Relaxed structures: P42/nmc ZrO2(001) on I4/mmm Ba2HfS4(001)

2 cells of ZrO2(001) on 1 of Ba2HfS4(001), with [1-10] along [010]; the film is strained by −3.2% and −3.2% in the plane and +1.7% along its normal. The learned potential PET-MAD placed the film on the substrate, for up to three pairs of terminations. DFT then relaxed up to 6 Å on each side of the interface, with the rest of the substrate held and the rest of the film rigid, and the same atoms of each slab alone.

The strained slab of P42/nmc ZrO2(001) alone (28 O and 14 Zr atoms), relaxed in r2SCAN+rVV10:
42
Lattice="4.9221 0 0 0 4.9221 0 0 0 32" pbc="T T F"
O 0.977 0.97 7.013
O 3.438 3.431 7.013
Zr 2.208 2.2 8.002
Zr 4.669 4.661 8.002
O 3.44 0.97 8.994
O 0.979 3.431 8.994
O 0.979 0.97 9.677
O 3.44 3.431 9.677
Zr 4.668 2.197 10.696
Zr 2.206 4.658 10.696
O 3.437 0.967 11.74
O 0.976 3.428 11.74
O 0.976 0.967 12.305
O 3.437 3.428 12.305
Zr 2.205 2.197 13.356
Zr 4.666 4.659 13.356
O 3.438 0.97 14.428
O 0.977 3.431 14.428
O 0.979 0.97 14.93
O 3.44 3.431 14.93
Zr 4.666 2.198 16
Zr 2.205 4.659 16
O 3.438 0.967 17.072
O 0.977 3.428 17.072
O 0.975 0.968 17.573
O 3.436 3.429 17.573
Zr 2.205 2.197 18.644
Zr 4.666 4.659 18.644
O 3.442 0.974 19.691
O 0.981 3.434 19.691
O 0.981 0.972 20.261
O 3.442 3.433 20.261
Zr 4.664 2.197 21.304
Zr 2.203 4.658 21.304
O 3.444 0.958 22.321
O 0.983 3.419 22.321
O 0.984 0.958 23.002
O 3.445 3.419 23.002
Zr 2.213 2.189 23.994
Zr 4.675 4.65 23.994
O 3.446 0.961 24.992
O 0.985 3.422 24.992
